Relaxed surfaces of W (Pm-3n)

Miller indices refer to the conventional cell with roughly a = 5.1 Å. A slab's termination, or an adsorbate's site, needn't be the most stable one. Unless it was free, the lattice is the bulk crystal's, which may come from another functional.

A (100) slab with H added as an adsorbate (HW32), relaxed in RPBE with the first 17 atoms held:
33
Lattice="7.213 0 0 0 7.213 0 0 0 24.9407" pbc="T T F"
W 1.803 1.803 6.352
W 0.034 0.034 7.412
W 3.573 3.573 7.412
W 4.499 0.919 7.556
W 6.32 2.688 7.556
W 0.919 4.499 7.556
W 2.688 6.32 7.556
W 5.41 5.41 8.31
W 1.803 1.803 8.782
W 3.606 0 9.973
W 6.314 0.887 9.956
W 4.505 2.719 9.956
W 0 3.606 9.973
W 2.719 4.505 9.956
W 0.887 6.314 9.956
W 5.41 5.41 11.042
W 1.803 1.803 11.399
W 0.003 0.003 12.465
W 4.498 0.901 12.48
W 6.326 2.709 12.487
W 3.605 3.605 12.487
W 0.901 4.498 12.48
W 2.709 6.326 12.487
W 5.415 5.415 13.65
W 1.806 1.806 14.119
W 6.303 0.903 14.889
W 4.526 2.709 14.914
W 2.709 4.526 14.914
W 0.903 6.303 14.889
W 7.197 3.646 15.007
W 3.646 7.197 15.007
W 5.453 5.453 16.077
H 3.949 3.949 16.352

A (100) slab with H added as an adsorbate (HW32), relaxed in RPBE with the first 17 atoms held:
33
Lattice="7.213 0 0 0 7.213 0 0 0 24.9407" pbc="T T F"
W 1.803 1.803 6.352
W 0.034 0.034 7.412
W 3.573 3.573 7.412
W 4.499 0.919 7.556
W 6.32 2.688 7.556
W 0.919 4.499 7.556
W 2.688 6.32 7.556
W 5.41 5.41 8.31
W 1.803 1.803 8.782
W 3.606 0 9.973
W 6.314 0.887 9.956
W 4.505 2.719 9.956
W 0 3.606 9.973
W 2.719 4.505 9.956
W 0.887 6.314 9.956
W 5.41 5.41 11.042
W 1.803 1.803 11.399
W 4.49 0.894 12.496
W 6.325 2.707 12.504
W 3.614 3.597 12.476
W 0.906 4.485 12.482
W 2.703 6.324 12.474
W 0 7.211 12.467
W 5.412 5.406 13.653
W 1.803 1.81 14.124
W 6.284 0.868 14.883
W 4.516 2.713 14.935
W 2.689 4.526 14.868
W 0.893 6.302 14.884
W 3.629 7.191 15.026
W 7.195 3.617 15.051
W 5.432 5.451 16.071
H 5.718 3.469 16.388

A (100) slab with S added as an adsorbate (SW32), relaxed in RPBE with the first 17 atoms held:
33
Lattice="7.213 0 0 0 7.213 0 0 0 24.9407" pbc="T T F"
W 1.803 1.803 6.352
W 0.034 0.034 7.412
W 3.573 3.573 7.412
W 4.499 0.919 7.556
W 6.32 2.688 7.556
W 0.919 4.499 7.556
W 2.688 6.32 7.556
W 5.41 5.41 8.31
W 1.803 1.803 8.782
W 3.606 0 9.973
W 6.314 0.887 9.956
W 4.505 2.719 9.956
W 0 3.606 9.973
W 2.719 4.505 9.956
W 0.887 6.314 9.956
W 5.41 5.41 11.042
W 1.803 1.803 11.399
W 4.505 0.904 12.478
W 6.326 2.71 12.488
W 3.606 3.607 12.471
W 0.904 4.505 12.478
W 2.71 6.327 12.488
W 7.209 7.21 12.492
W 5.41 5.411 13.659
W 1.78 1.781 14.076
W 4.489 2.686 14.874
W 2.685 4.49 14.874
W 6.271 0.907 14.959
W 7.165 3.616 15.001
W 0.907 6.271 14.959
W 3.615 7.165 15
W 5.407 5.407 16.114
S 6.989 6.99 17.045

A (100) slab with S added as an adsorbate (SW32), relaxed in RPBE with the first 17 atoms held:
33
Lattice="7.213 0 0 0 7.213 0 0 0 24.9407" pbc="T T F"
W 1.803 1.803 6.352
W 0.034 0.034 7.412
W 3.573 3.573 7.412
W 4.499 0.919 7.556
W 6.32 2.688 7.556
W 0.919 4.499 7.556
W 2.688 6.32 7.556
W 5.41 5.41 8.31
W 1.803 1.803 8.782
W 3.606 0 9.973
W 6.314 0.887 9.956
W 4.505 2.719 9.956
W 0 3.606 9.973
W 2.719 4.505 9.956
W 0.887 6.314 9.956
W 5.41 5.41 11.042
W 1.803 1.803 11.399
W 4.501 0.915 12.505
W 6.336 2.72 12.504
W 3.597 3.597 12.482
W 0.915 4.501 12.505
W 2.72 6.336 12.504
W 7.191 7.191 12.456
W 5.39 5.39 13.661
W 1.713 1.713 14.035
W 6.271 0.861 14.88
W 4.575 2.744 14.92
W 2.744 4.575 14.92
W 0.861 6.271 14.88
W 7.203 3.619 15.1
W 3.619 7.203 15.1
W 5.471 5.471 16.095
S 2.476 2.476 16.266

A (100) slab (W32), relaxed in r2SCAN:
32
Lattice="7.1477 0 0 0 7.1477 0 0 0 24.8484" pbc="T T F"
W 1.787 1.787 7.601
W 3.539 0.034 8.646
W 0.034 3.539 8.646
W 6.265 0.912 8.79
W 4.456 2.662 8.79
W 2.662 4.456 8.79
W 0.912 6.265 8.79
W 5.361 5.361 9.54
W 1.787 1.787 10.01
W 0 0 11.188
W 4.463 0.879 11.17
W 6.259 2.695 11.17
W 3.574 3.574 11.188
W 0.879 4.463 11.17
W 2.695 6.259 11.17
W 5.361 5.361 12.24
W 1.787 1.787 12.608
W 3.574 0 13.661
W 6.269 0.889 13.679
W 4.453 2.685 13.679
W 0 3.574 13.661
W 2.685 4.453 13.679
W 0.889 6.269 13.679
W 5.361 5.361 14.838
W 1.787 1.787 15.309
W 4.486 0.883 16.058
W 6.236 2.691 16.058
W 0.883 4.486 16.058
W 2.691 6.236 16.058
W 3.608 3.608 16.203
W 7.113 7.113 16.203
W 5.361 5.361 17.248

A (100) slab with H added as an adsorbate (HW32), relaxed in r2SCAN with the first 17 atoms held:
33
Lattice="7.1477 0 0 0 7.1477 0 0 0 24.8484" pbc="T T F"
W 1.787 1.787 6.351
W 3.539 0.034 7.396
W 0.034 3.539 7.396
W 6.265 0.912 7.54
W 4.456 2.662 7.54
W 2.662 4.456 7.54
W 0.912 6.265 7.54
W 5.361 5.361 8.29
W 1.787 1.787 8.76
W 0 0 9.938
W 4.463 0.879 9.92
W 6.259 2.695 9.92
W 3.574 3.574 9.938
W 0.879 4.463 9.92
W 2.695 6.259 9.92
W 5.361 5.361 10.99
W 1.787 1.787 11.358
W 3.573 0.001 12.43
W 6.267 0.89 12.428
W 4.456 2.683 12.425
W 0.003 3.571 12.408
W 2.683 4.454 12.428
W 0.89 6.266 12.425
W 5.365 5.357 13.582
W 1.787 1.787 14.044
W 4.483 0.891 14.838
W 6.242 2.684 14.81
W 0.89 4.48 14.81
W 2.682 6.238 14.838
W 3.611 3.594 14.931
W 7.128 7.111 14.931
W 5.394 5.327 15.984
H 3.921 6.801 16.267

A (100) slab with H added as an adsorbate (HW32), relaxed in r2SCAN with the first 17 atoms held:
33
Lattice="7.1477 0 0 0 7.1477 0 0 0 24.8484" pbc="T T F"
W 1.787 1.787 6.351
W 3.539 0.034 7.396
W 0.034 3.539 7.396
W 6.265 0.912 7.54
W 4.456 2.662 7.54
W 2.662 4.456 7.54
W 0.912 6.265 7.54
W 5.361 5.361 8.29
W 1.787 1.787 8.76
W 0 0 9.938
W 4.463 0.879 9.92
W 6.259 2.695 9.92
W 3.574 3.574 9.938
W 0.879 4.463 9.92
W 2.695 6.259 9.92
W 5.361 5.361 10.99
W 1.787 1.787 11.358
W 3.575 0 12.409
W 6.271 0.887 12.436
W 4.453 2.687 12.446
W 7.14 3.566 12.418
W 2.677 4.448 12.424
W 0.894 6.271 12.416
W 5.362 5.361 13.583
W 1.79 1.8 14.05
W 4.494 0.862 14.807
W 0.905 4.495 14.787
W 2.688 6.247 14.806
W 6.243 2.695 14.859
W 7.124 7.131 14.95
W 3.592 3.592 14.975
W 5.336 5.405 15.981
H 5.063 3.422 16.3

A (100) slab with S added as an adsorbate (SW32), relaxed in r2SCAN with the first 17 atoms held:
33
Lattice="7.1477 0 0 0 7.1477 0 0 0 24.8484" pbc="T T F"
W 1.787 1.787 6.351
W 3.539 0.034 7.396
W 0.034 3.539 7.396
W 6.265 0.912 7.54
W 4.456 2.662 7.54
W 2.662 4.456 7.54
W 0.912 6.265 7.54
W 5.361 5.361 8.29
W 1.787 1.787 8.76
W 0 0 9.938
W 4.463 0.879 9.92
W 6.259 2.695 9.92
W 3.574 3.574 9.938
W 0.879 4.463 9.92
W 2.695 6.259 9.92
W 5.361 5.361 10.99
W 1.787 1.787 11.358
W 3.574 0 12.416
W 6.268 0.888 12.429
W 4.463 2.68 12.423
W 7.143 3.578 12.436
W 2.686 4.454 12.429
W 0.894 6.258 12.423
W 5.361 5.36 13.586
W 1.762 1.812 14.001
W 4.447 0.915 14.798
W 2.659 6.274 14.798
W 6.212 2.677 14.883
W 3.58 3.624 14.924
W 0.897 4.51 14.883
W 7.097 7.142 14.924
W 5.351 5.37 16.021
S 6.919 3.802 16.947

A (100) slab with S added as an adsorbate (SW32), relaxed in r2SCAN with the first 17 atoms held:
33
Lattice="7.1477 0 0 0 7.1477 0 0 0 24.8484" pbc="T T F"
W 1.787 1.787 6.351
W 3.539 0.034 7.396
W 0.034 3.539 7.396
W 6.265 0.912 7.54
W 4.456 2.662 7.54
W 2.662 4.456 7.54
W 0.912 6.265 7.54
W 5.361 5.361 8.29
W 1.787 1.787 8.76
W 0 0 9.938
W 4.463 0.879 9.92
W 6.259 2.695 9.92
W 3.574 3.574 9.938
W 0.879 4.463 9.92
W 2.695 6.259 9.92
W 5.361 5.361 10.99
W 1.787 1.787 11.358
W 7.144 3.557 12.402
W 2.685 4.45 12.404
W 0.888 6.263 12.413
W 3.589 7.14 12.428
W 6.265 0.877 12.461
W 4.457 2.68 12.459
W 5.351 5.346 13.602
W 1.799 1.763 14.015
W 6.35 2.677 14.841
W 0.913 4.529 14.755
W 2.739 6.246 14.795
W 4.517 0.871 14.931
W 7.12 7.085 14.949
W 3.518 3.595 14.963
W 5.332 5.297 16.016
S 4.851 2.798 16.781
